Relaxed structures from a DFT study of an N vacancy near the interface of SiO2 on Si3N4

They can include metastable forms and reference structures, such as a clean host or a free molecule. Learned potentials proposed many of the starting structures, and made any amorphous part.

A periodic cell (H11N80O75Si97, net moment 1 μB), relaxed in r2SCAN:
263
Lattice="11.3 0 0 0 11.3 0 0.0291 0.0511 25.4063" pbc="T T T"
O 6.295 10.161 0.119
Si 6.859 8.639 0.229
O 8.988 5.895 0.348
Si 3.192 9.741 0.317
O 10.498 10.587 0.316
N 1.797 6.495 0.384
N 10.701 7.866 0.422
Si 9.619 2.253 0.677
O 4.979 5.945 0.787
N 4.183 8.39 0.815
O 11.066 2.953 0.949
N 1.66 9.267 0.902
Si 1.142 2.027 1.059
Si 6.102 4.813 1.067
N 3.756 11.168 1.074
N 8.283 3.098 1.262
Si 5.493 10.939 1.251
Si 3.449 3.858 1.361
Si 10 6.606 1.391
N 6.242 1.071 1.578
O 2.536 2.556 1.68
N 5.065 3.538 1.727
N 9.247 0.868 1.818
N 6.629 7.982 1.82
Si 10.61 11.128 1.879
N 11.198 5.5 1.976
Si 1.513 6.157 2.01
Si 7.756 1.6 2.052
N 0.668 0.885 2.214
N 2.7 4.988 2.39
N 7.101 5.285 2.405
Si 5.042 8.448 2.369
Si 1.285 9.188 2.602
Si 5.503 2.177 2.707
Si 8.019 3.89 2.779
N 5.213 10.094 2.777
Si 7.386 6.922 2.933
N 9.14 7.094 2.881
N 10.964 9.78 2.862
Si 3.756 11.043 2.869
H 10.253 9.064 2.971
N 1.434 7.548 3.152
N 7.06 2.549 3.396
Si 10.96 4.569 3.404
N 2.394 10.188 3.497
N 4.295 1.291 3.625
H 3.465 7.231 3.583
N 9.478 3.797 3.701
N 4.426 7.525 3.689
Si 0.716 1.688 3.833
N 0.881 3.42 3.755
Si 2.357 4.294 3.908
H 9.714 1.778 4.064
N 10.477 1.248 4.454
Si 9.63 6.665 4.506
N 11.106 5.899 4.598
N 6.839 7.355 4.568
N 2.397 5.728 4.815
N 1.967 1.136 4.914
Si 1.211 6.891 4.862
N 3.427 3.553 5.019
Si 3.524 1.883 5.106
N 8.409 5.498 5.09
Si 1.928 10.703 5.083
H 7.41 2.409 5.195
Si 5.254 7.232 5.162
Si 9.028 3.969 5.426
N 0.373 10.358 5.666
Si 10.306 0.256 5.773
N 9.284 7.717 5.847
N 8.07 2.655 5.944
Si 7.79 6.795 5.917
Si 3.339 5.013 5.99
N 4.902 5.684 6.034
N 3.105 10.113 6.218
H 10.848 4.948 6.332
N 8.957 10.617 6.284
H 5.558 10.708 6.383
N 10.169 4.257 6.63
N 5.282 8.323 6.592
N 4.179 1.54 6.684
Si 3.589 8.504 6.685
Si 9.348 9.02 6.906
Si 4.292 11.136 6.962
N 10.774 0.811 7.298
N 2.288 5.173 7.383
Si 5.828 5.254 7.435
N 7.071 6.501 7.432
Si 0.411 10.613 7.371
Si 7.488 2.448 7.54
Si 1.705 6.786 7.63
N 6.088 3.524 7.654
N 7.814 9.106 7.838
Si 8.045 10.852 7.776
N 6.839 0.824 7.918
Si 6.44 8.098 7.905
N 10.839 9.242 7.939
Si 4.686 2.548 8.087
N 3.108 7.689 8.138
N 1.666 0.189 8.155
N 0.602 3.137 8.248
Si 10.264 3.766 8.223
Si 0.552 1.472 8.402
N 8.946 2.681 8.495
Si 1.96 4.054 8.632
N 4.244 10.829 8.688
N 4.885 5.55 8.815
N 3.283 3.094 8.885
N 0.608 6.934 8.98
Si 5.692 0.355 9.226
N 8.931 11.155 9.212
Si 0.286 8.591 9.322
Si 4.242 7.026 9.365
Si 2.632 10.948 9.443
N 5.589 8.138 9.453
Si 9.425 1.464 9.611
N 10.228 4.823 9.575
H 5.243 5.029 9.609
N 5.116 1.844 9.699
N 1.747 9.519 9.889
N 11.115 1.274 9.974
H 9.327 4.915 10.023
N 1.685 4.777 10.181
Si 0.24 5.706 10.215
N 6.492 10.628 10.29
Si 3.589 2.29 10.416
N 2.442 0.981 10.674
Si 8.075 11.164 10.684
Si 5.859 9.13 10.838
N 10.926 8.693 10.9
N 8.447 1.571 10.996
N 3.807 6.515 10.973
H 8.813 7.065 11.023
Si 2.916 5.013 11.34
Si 0.671 0.865 11.38
Si 1.192 9.216 11.485
N 3.685 3.479 11.705
N 11.165 6.245 11.843
Si 9.986 7.548 11.767
O 7.03 8.73 11.931
N 4.454 9.187 11.897
N 8.711 10.742 12.245
Si 3.757 7.64 12.29
N 0.959 10.682 12.288
N 2.037 8.013 12.424
Si 9.09 1.159 12.508
N 10.79 1.594 12.603
O 2.241 5.415 12.778
O 5.628 4.743 12.903
Si 1.151 6.607 12.942
Si 7.429 9.931 13.002
N 6.086 11.066 13.027
Si 4.547 3.544 13.246
N 9.625 8.169 13.321
Si 4.604 10.252 13.308
H 10.182 8.997 13.511
O 3.263 11.142 13.538
O 5.428 2.25 13.592
O 8.055 1.619 13.698
N 4.669 7.05 13.717
Si 1.701 10.753 13.819
Si 6.027 5.964 13.891
O 7.478 6.75 13.886
Si 6.513 1.14 13.964
Si 0.128 1.899 14.136
O 1.233 3.07 14.163
O 0.827 6.871 14.52
Si 8.425 7.945 14.521
O 0.905 0.565 14.643
O 3.625 3.755 14.613
O 1.518 9.426 14.692
N 7.566 9.438 14.651
N 4.843 9.54 14.885
O 10.286 2.237 15.207
Si 4.52 7.908 15.216
O 6.203 5.154 15.299
Si 2.268 3.291 15.407
O 6.38 0.522 15.476
Si 1.532 8.01 15.458
Si 6.276 10.18 15.633
O 3.055 7.603 15.807
O 9.131 7.772 15.963
O 2.441 1.872 16.235
O 5.643 7.395 16.3
O 1.531 4.357 16.441
Si 6.338 5.964 16.69
Si 10.252 2.012 16.802
O 10.507 5.783 16.813
O 0.832 8.223 16.89
O 8.753 1.57 17.135
Si 9.31 6.784 17.227
O 6.139 9.945 17.243
O 0.088 0.967 17.255
O 7.831 6.093 17.314
Si 1.695 0.899 17.361
Si 0.225 4.669 17.4
O 1.97 10.575 17.473
O 10.599 3.367 17.58
O 5.473 5.13 17.729
Si 1.217 9.256 18.096
O 4.68 2.798 18.371
Si 7.974 1.789 18.526
O 7.276 3.252 18.584
Si 5.828 10.77 18.613
O 6.839 0.697 18.678
O 2.258 1.579 18.725
Si 5.801 3.915 18.728
O 9.673 7.498 18.652
O 11.085 9.706 18.717
O 4.376 0.168 18.759
O 0.619 5.132 18.885
Si 3.822 1.65 19.13
O 2.089 8.417 19.204
Si 9.978 8.842 19.532
O 9.059 1.487 19.678
O 8.556 9.569 19.758
O 6.029 9.843 19.932
O 5.736 4.632 20.169
O 3.826 6.567 20.194
Si 0.737 4.985 20.49
Si 2.501 7.478 20.482
O 3.916 2.116 20.674
O 1.834 3.817 20.717
Si 7.371 9.843 20.848
O 1.309 6.45 20.938
O 10.607 8.741 21.038
Si 4.83 5.622 21.073
Si 8.975 0.99 21.217
O 10.645 4.556 21.265
Si 3.127 3.253 21.51
O 7.669 11.33 21.476
O 10.245 0.063 21.586
O 2.884 8.451 21.732
O 8.96 2.41 22.001
O 3.986 4.554 21.961
O 5.778 6.551 21.968
O 7.271 8.718 22.009
Si 10.836 9.956 22.122
Si 10.032 3.558 22.436
O 1.114 10.257 22.359
O 2.654 2.482 22.824
Si 6.797 7.412 22.871
O 11.278 2.694 22.977
Si 2.178 9.201 22.969
O 8.076 6.49 23.268
O 10.121 9.466 23.482
Si 1.39 2.955 23.681
O 9.308 4.325 23.671
O 1.426 4.638 23.761
O 1.262 8.145 23.803
O 3.648 6.56 24.009
O 3.198 9.834 24.071
Si 8.31 5.359 24.421
N 6.092 7.797 24.385
Si 2.512 5.524 24.602
H 9.548 1.814 24.712
O 1.477 1.889 24.902
O 6.891 4.771 25
Si 4.682 7.185 25.131
Si 9.95 9.27 25.074
O 3.319 4.261 25.216
O 8.429 8.891 25.327
Si 1.061 7.997 25.398

A periodic cell (H11N80O75Si97, charge -2, net moment 1 μB), relaxed in r2SCAN:
263
Lattice="11.3 0 0 0 11.3 0 0.0291 0.0511 25.4063" pbc="T T T"
O 6.249 10.142 0.117
Si 6.818 8.623 0.243
O 8.888 5.938 0.327
N 1.735 6.436 0.252
Si 3.16 9.731 0.283
O 10.438 10.587 0.303
N 10.665 7.844 0.362
Si 9.556 2.216 0.66
O 4.937 5.931 0.783
N 4.131 8.37 0.812
N 1.609 9.282 0.801
O 11.024 2.888 0.865
Si 1.104 1.977 1.022
N 3.721 11.154 1.049
Si 6.056 4.797 1.07
N 8.238 3.083 1.256
Si 3.399 3.829 1.34
Si 5.451 10.925 1.252
Si 9.953 6.598 1.36
N 6.206 1.057 1.569
O 2.501 2.514 1.617
N 5.02 3.523 1.712
N 9.198 0.848 1.814
N 6.569 7.97 1.828
N 11.124 5.428 1.856
Si 1.445 6.095 1.876
Si 10.568 11.111 1.878
Si 7.714 1.588 2.062
N 0.633 0.856 2.189
N 2.637 4.962 2.342
N 7.057 5.276 2.402
Si 4.977 8.436 2.391
Si 1.254 9.147 2.521
Si 5.457 2.165 2.695
Si 7.974 3.878 2.78
N 9.102 7.104 2.845
N 10.939 9.749 2.822
N 5.161 10.088 2.771
Si 7.354 6.919 2.94
N 1.391 7.485 2.87
Si 3.696 11.039 2.857
H 10.231 9.037 2.966
Si 10.91 4.534 3.326
N 7.008 2.539 3.392
N 2.35 10.146 3.461
N 4.245 1.298 3.598
H 3.455 7.134 3.626
N 0.849 3.397 3.691
N 9.437 3.753 3.669
N 4.371 7.552 3.745
Si 0.706 1.666 3.816
Si 2.279 4.353 3.908
H 9.728 1.851 4.091
N 10.462 1.248 4.432
N 11.074 5.841 4.458
Si 9.647 6.67 4.47
N 6.811 7.377 4.573
Si 1.088 7.068 4.665
N 2.309 5.812 4.788
N 1.958 1.091 4.877
N 3.335 3.59 5.023
N 8.394 5.501 5.042
Si 3.471 1.907 5.09
Si 1.899 10.626 5.084
H 7.443 2.399 5.204
Si 5.239 7.258 5.207
Si 9.042 3.987 5.405
N 0.334 10.419 5.675
Si 10.309 0.308 5.794
N 9.281 7.715 5.815
N 8.119 2.65 5.935
Si 7.796 6.798 5.891
Si 3.269 5.102 5.961
N 4.87 5.698 6.038
N 3.07 10.026 6.24
H 5.554 10.717 6.197
H 10.869 4.978 6.301
N 8.972 10.64 6.278
N 4.171 1.518 6.634
N 10.185 4.291 6.603
N 5.187 8.292 6.663
Si 9.375 9.031 6.865
Si 4.31 11.09 6.864
Si 3.487 8.462 7.013
N 10.764 0.857 7.333
N 2.349 5.249 7.426
Si 5.831 5.238 7.422
N 7.07 6.495 7.394
Si 0.403 10.65 7.374
Si 7.521 2.447 7.531
N 6.098 3.503 7.569
Si 2.026 6.898 7.834
N 7.82 9.11 7.792
Si 8.083 10.854 7.776
N 6.87 0.808 7.873
Si 6.462 8.084 7.921
N 10.827 9.27 7.93
Si 4.696 2.533 8.025
N 1.678 0.221 8.128
N 0.646 3.173 8.215
Si 10.3 3.794 8.201
Si 0.572 1.504 8.438
N 8.97 2.714 8.504
Si 2.006 4.084 8.624
N 3.356 7.69 8.592
N 4.302 10.775 8.588
N 3.324 3.108 8.863
N 5.041 5.477 8.909
N 0.692 6.997 8.97
Si 5.713 0.331 9.166
N 8.944 11.176 9.23
Si 0.297 8.633 9.307
Si 2.677 10.958 9.39
N 10.279 4.891 9.527
Si 9.467 1.491 9.639
N 5.17 1.84 9.617
H 5.367 4.82 9.607
Si 4.492 6.928 9.588
N 5.812 8.057 9.562
N 1.732 9.57 9.86
N 11.155 1.347 10.018
H 9.414 4.901 10.046
N 1.75 4.833 10.17
Si 0.3 5.764 10.176
N 6.489 10.646 10.301
Si 3.655 2.254 10.374
N 2.622 0.908 10.591
Si 8.069 11.203 10.691
N 10.926 8.727 10.891
Si 5.921 9.136 10.879
N 8.414 1.604 10.986
H 8.816 7.092 11.018
N 3.972 6.418 11.142
Si 2.953 4.986 11.37
Si 0.778 1.098 11.492
Si 1.193 9.292 11.463
N 3.711 3.446 11.702
Si 9.998 7.575 11.748
N 11.177 6.27 11.814
N 4.495 9.158 11.934
O 7.063 8.754 11.997
Si 3.775 7.629 12.343
N 0.957 10.748 12.275
N 8.669 10.799 12.273
N 2.054 8.027 12.389
Si 9 1.222 12.536
N 10.623 1.65 12.683
O 2.225 5.406 12.781
Si 1.16 6.626 12.908
O 5.614 4.705 13.001
Si 7.424 9.975 13.038
N 6.055 11.071 13.074
Si 4.491 3.527 13.275
N 9.621 8.169 13.321
Si 4.584 10.242 13.332
H 10.174 9.001 13.515
O 3.254 11.132 13.583
O 7.937 1.69 13.71
O 5.306 2.216 13.689
N 4.647 7.042 13.807
Si 1.664 10.809 13.8
Si 6 5.955 13.949
O 7.45 6.747 13.917
Si 6.44 1.149 14.009
Si 0.051 1.936 14.142
O 1.117 3.15 14.246
O 0.826 6.893 14.494
Si 8.413 7.949 14.512
O 3.553 3.779 14.634
O 0.879 0.618 14.653
O 1.463 9.467 14.678
N 7.57 9.45 14.682
N 4.837 9.543 14.927
O 10.241 2.249 15.275
Si 4.49 7.924 15.277
Si 2.202 3.318 15.433
O 6.197 5.178 15.376
Si 1.492 8.052 15.43
O 6.359 0.522 15.525
Si 6.275 10.179 15.653
O 3.007 7.666 15.849
O 9.104 7.753 15.965
O 2.4 1.895 16.261
O 5.583 7.413 16.396
O 1.513 4.376 16.518
Si 10.228 2.007 16.848
O 10.45 5.755 16.837
Si 6.303 5.995 16.757
O 0.76 8.244 16.86
O 8.728 1.56 17.187
Si 9.28 6.789 17.242
O 0.055 0.949 17.301
O 6.164 9.943 17.273
Si 1.663 0.894 17.358
Si 0.185 4.666 17.44
O 7.792 6.131 17.391
O 1.947 10.568 17.471
O 10.587 3.348 17.657
O 5.442 5.148 17.791
Si 1.176 9.25 18.072
O 4.666 2.783 18.35
Si 7.946 1.793 18.564
O 7.252 3.258 18.617
Si 5.818 10.764 18.627
O 6.805 0.709 18.738
O 2.238 1.554 18.733
O 9.665 7.511 18.661
O 11.061 9.721 18.722
O 4.357 0.151 18.752
Si 5.769 3.906 18.75
O 0.552 5.17 18.922
Si 3.805 1.637 19.111
O 2.035 8.379 19.174
Si 9.962 8.852 19.539
O 9.028 1.494 19.719
O 8.535 9.57 19.779
O 6.006 9.839 19.953
O 5.684 4.59 20.207
O 3.775 6.535 20.188
Si 0.699 4.983 20.517
Si 2.458 7.466 20.468
O 3.91 2.122 20.649
O 1.798 3.806 20.695
Si 7.347 9.833 20.868
O 1.281 6.443 20.973
O 10.599 8.751 21.041
Si 4.775 5.602 21.085
Si 8.941 0.988 21.251
O 10.613 4.545 21.298
Si 3.086 3.229 21.49
O 7.644 11.315 21.508
O 10.222 0.07 21.597
O 2.86 8.472 21.682
O 8.906 2.408 22.034
O 3.927 4.533 21.974
O 5.718 6.555 21.955
O 7.238 8.699 22.016
Si 10.821 9.964 22.131
O 1.099 10.279 22.35
Si 9.995 3.544 22.466
O 2.606 2.4 22.764
Si 6.747 7.394 22.875
Si 2.164 9.206 22.94
O 11.232 2.651 22.976
O 8.013 6.441 23.23
O 10.085 9.472 23.473
Si 1.365 2.889 23.651
O 9.281 4.317 23.698
O 1.438 4.569 23.674
O 1.234 8.143 23.735
O 3.653 6.528 23.968
O 3.209 9.813 24.028
Si 8.248 5.345 24.42
N 6.058 7.779 24.389
Si 2.506 5.476 24.524
H 9.433 1.777 24.697
O 1.46 1.823 24.864
O 6.833 4.744 24.988
Si 4.64 7.169 25.131
Si 9.911 9.262 25.069
O 3.3 4.228 25.183
Si 1.029 7.974 25.336
O 8.384 8.885 25.316

A periodic cell (H11N80O75Si97, charge -1), relaxed in r2SCAN:
263
Lattice="11.3 0 0 0 11.3 0 0.0291 0.0511 25.4063" pbc="T T T"
O 6.252 10.145 0.126
Si 6.824 8.628 0.246
O 8.9 5.927 0.329
N 1.741 6.439 0.262
Si 3.164 9.73 0.292
O 10.449 10.588 0.306
N 10.669 7.846 0.366
Si 9.558 2.216 0.659
O 4.945 5.932 0.784
N 4.136 8.37 0.818
N 1.614 9.279 0.812
O 11.024 2.888 0.877
Si 1.108 1.98 1.024
Si 6.063 4.796 1.065
N 3.72 11.153 1.063
N 8.238 3.079 1.257
Si 3.403 3.831 1.347
Si 5.452 10.925 1.261
Si 9.958 6.597 1.359
N 6.204 1.056 1.58
O 2.502 2.518 1.63
N 5.024 3.524 1.718
N 9.202 0.846 1.815
N 6.573 7.972 1.832
N 11.129 5.43 1.866
Si 1.45 6.096 1.885
Si 10.572 11.111 1.878
Si 7.716 1.585 2.063
N 0.639 0.856 2.193
N 2.643 4.964 2.355
N 7.061 5.275 2.402
Si 4.981 8.436 2.392
Si 1.254 9.146 2.526
Si 5.459 2.167 2.702
Si 7.975 3.875 2.777
N 9.104 7.103 2.848
N 10.94 9.751 2.83
N 5.163 10.086 2.782
Si 7.355 6.917 2.937
N 1.39 7.485 2.889
Si 3.698 11.036 2.866
H 10.231 9.037 2.958
Si 10.911 4.533 3.329
N 7.012 2.538 3.397
N 2.352 10.142 3.476
N 4.246 1.298 3.614
H 3.447 7.145 3.622
N 0.849 3.397 3.703
N 9.436 3.752 3.674
N 4.365 7.551 3.748
Si 0.707 1.666 3.813
Si 2.279 4.351 3.915
H 9.727 1.853 4.07
N 10.457 1.253 4.425
N 11.068 5.839 4.469
Si 9.642 6.669 4.469
N 6.806 7.374 4.577
Si 1.081 7.06 4.676
N 2.302 5.807 4.803
N 1.95 1.089 4.893
N 3.33 3.586 5.04
N 8.39 5.501 5.046
Si 3.466 1.904 5.098
Si 1.892 10.624 5.087
H 7.428 2.411 5.189
Si 5.233 7.252 5.203
Si 9.033 3.986 5.401
N 0.322 10.415 5.678
Si 10.293 0.303 5.772
N 9.273 7.715 5.821
N 8.091 2.66 5.936
Si 7.789 6.794 5.892
Si 3.264 5.096 5.968
N 4.864 5.695 6.046
H 10.859 4.977 6.287
N 3.048 10.027 6.274
N 8.952 10.647 6.273
H 5.529 10.697 6.321
N 10.176 4.295 6.604
N 4.144 1.518 6.664
N 5.178 8.283 6.669
Si 9.356 9.036 6.859
Si 4.262 11.099 6.922
Si 3.481 8.454 7.015
N 10.747 0.868 7.311
Si 5.817 5.242 7.428
N 2.348 5.252 7.442
N 7.067 6.489 7.401
Si 0.387 10.655 7.37
Si 7.491 2.459 7.524
N 6.07 3.501 7.6
Si 2.021 6.903 7.835
N 7.804 9.114 7.789
Si 8.045 10.856 7.758
N 6.84 0.825 7.902
Si 6.454 8.076 7.916
N 10.809 9.284 7.942
N 1.662 0.239 8.134
Si 4.671 2.529 8.051
N 0.621 3.195 8.245
Si 10.278 3.824 8.205
Si 0.558 1.526 8.385
N 8.947 2.738 8.495
Si 1.994 4.099 8.639
N 3.341 7.706 8.61
N 4.249 10.816 8.667
N 3.29 3.097 8.884
N 5.023 5.483 8.916
N 0.692 7.002 8.987
Si 5.697 0.345 9.208
N 8.926 11.184 9.203
Si 0.275 8.631 9.307
Si 2.628 10.984 9.416
Si 9.44 1.495 9.582
H 5.387 4.85 9.62
N 10.277 4.896 9.551
Si 4.486 6.94 9.591
N 5.815 8.061 9.563
N 5.119 1.836 9.676
N 1.71 9.592 9.872
N 11.13 1.311 9.966
H 9.386 4.996 10.016
N 1.752 4.831 10.198
Si 0.305 5.768 10.197
N 6.506 10.653 10.312
Si 3.609 2.295 10.409
N 2.458 0.994 10.67
Si 8.092 11.204 10.683
N 10.934 8.709 10.907
Si 5.957 9.131 10.88
N 8.475 1.607 10.987
H 8.829 7.067 11.062
N 3.988 6.423 11.153
Si 0.696 0.876 11.359
Si 2.969 5.001 11.391
Si 1.215 9.226 11.467
N 3.716 3.455 11.734
N 11.199 6.264 11.844
Si 10.013 7.558 11.779
N 4.542 9.158 11.943
O 7.123 8.763 11.982
N 8.757 10.788 12.246
N 0.99 10.692 12.284
Si 3.819 7.63 12.36
N 2.086 8.008 12.391
Si 9.125 1.201 12.494
N 10.829 1.614 12.598
O 2.25 5.399 12.81
Si 1.187 6.616 12.935
O 5.656 4.739 12.978
Si 7.504 9.972 13.032
N 6.14 11.08 13.06
Si 4.57 3.537 13.274
N 9.661 8.167 13.347
Si 4.665 10.25 13.329
O 3.315 11.136 13.53
O 5.449 2.248 13.635
H 10.241 8.975 13.553
O 8.088 1.661 13.69
N 4.686 7.057 13.817
Si 1.748 10.764 13.799
O 7.489 6.767 13.93
Si 6.56 1.161 13.982
Si 6.042 5.97 13.955
Si 0.157 1.899 14.134
O 1.234 3.095 14.2
O 0.882 6.892 14.52
Si 8.454 7.958 14.541
O 0.962 0.579 14.634
O 3.642 3.751 14.64
O 1.569 9.438 14.677
N 7.63 9.47 14.68
N 4.897 9.564 14.923
O 10.298 2.196 15.203
Si 4.554 7.942 15.292
Si 2.283 3.301 15.43
O 6.234 5.176 15.368
O 6.447 0.549 15.5
Si 1.563 8.036 15.464
Si 6.337 10.208 15.651
O 3.08 7.664 15.883
O 9.144 7.777 15.991
O 2.452 1.879 16.255
O 5.669 7.425 16.381
O 1.562 4.371 16.471
Si 10.264 2.003 16.799
O 10.526 5.788 16.818
Si 6.363 5.991 16.754
O 0.809 8.254 16.869
O 8.762 1.578 17.148
O 0.098 0.96 17.265
Si 9.337 6.791 17.252
O 6.203 9.969 17.261
Si 1.705 0.898 17.37
Si 0.238 4.672 17.408
O 7.859 6.106 17.372
O 1.98 10.574 17.483
O 10.615 3.366 17.559
O 5.489 5.162 17.789
Si 1.21 9.258 18.093
O 4.697 2.804 18.356
Si 7.989 1.806 18.541
O 7.291 3.269 18.602
Si 5.853 10.785 18.622
O 4.392 0.173 18.739
O 6.846 0.725 18.712
O 2.271 1.576 18.734
O 9.713 7.499 18.674
O 11.086 9.722 18.723
Si 5.809 3.919 18.754
O 0.601 5.126 18.901
Si 3.841 1.654 19.118
O 2.072 8.387 19.183
Si 9.993 8.849 19.55
O 9.076 1.493 19.687
O 8.559 9.555 19.775
O 6.035 9.853 19.94
O 5.723 4.602 20.208
O 3.799 6.533 20.191
Si 0.729 4.972 20.506
Si 2.485 7.464 20.475
O 3.943 2.124 20.658
O 1.833 3.804 20.702
O 1.296 6.441 20.948
Si 7.372 9.837 20.863
O 10.629 8.754 21.048
Si 4.804 5.605 21.09
Si 8.974 0.994 21.227
O 10.638 4.543 21.279
Si 3.118 3.23 21.502
O 7.674 11.326 21.481
O 10.249 0.074 21.585
O 2.875 8.464 21.695
O 8.93 2.416 22.003
O 3.964 4.533 21.979
O 5.738 6.567 21.959
O 7.251 8.714 22.019
Si 10.842 9.972 22.136
O 1.119 10.283 22.358
Si 10.013 3.55 22.452
O 2.628 2.404 22.774
Si 6.763 7.407 22.879
Si 2.178 9.204 22.948
O 11.247 2.658 22.971
O 8.028 6.456 23.237
O 10.094 9.481 23.473
Si 1.379 2.896 23.65
O 9.289 4.322 23.68
O 1.45 4.576 23.672
O 1.242 8.145 23.742
O 3.658 6.532 23.973
O 3.219 9.812 24.039
Si 8.259 5.346 24.414
N 6.066 7.786 24.393
Si 2.512 5.481 24.531
H 9.441 1.78 24.694
O 1.465 1.833 24.868
O 6.844 4.745 24.985
Si 4.649 7.171 25.133
Si 9.917 9.265 25.068
O 3.302 4.232 25.193
Si 1.033 7.974 25.34
O 8.391 8.891 25.323
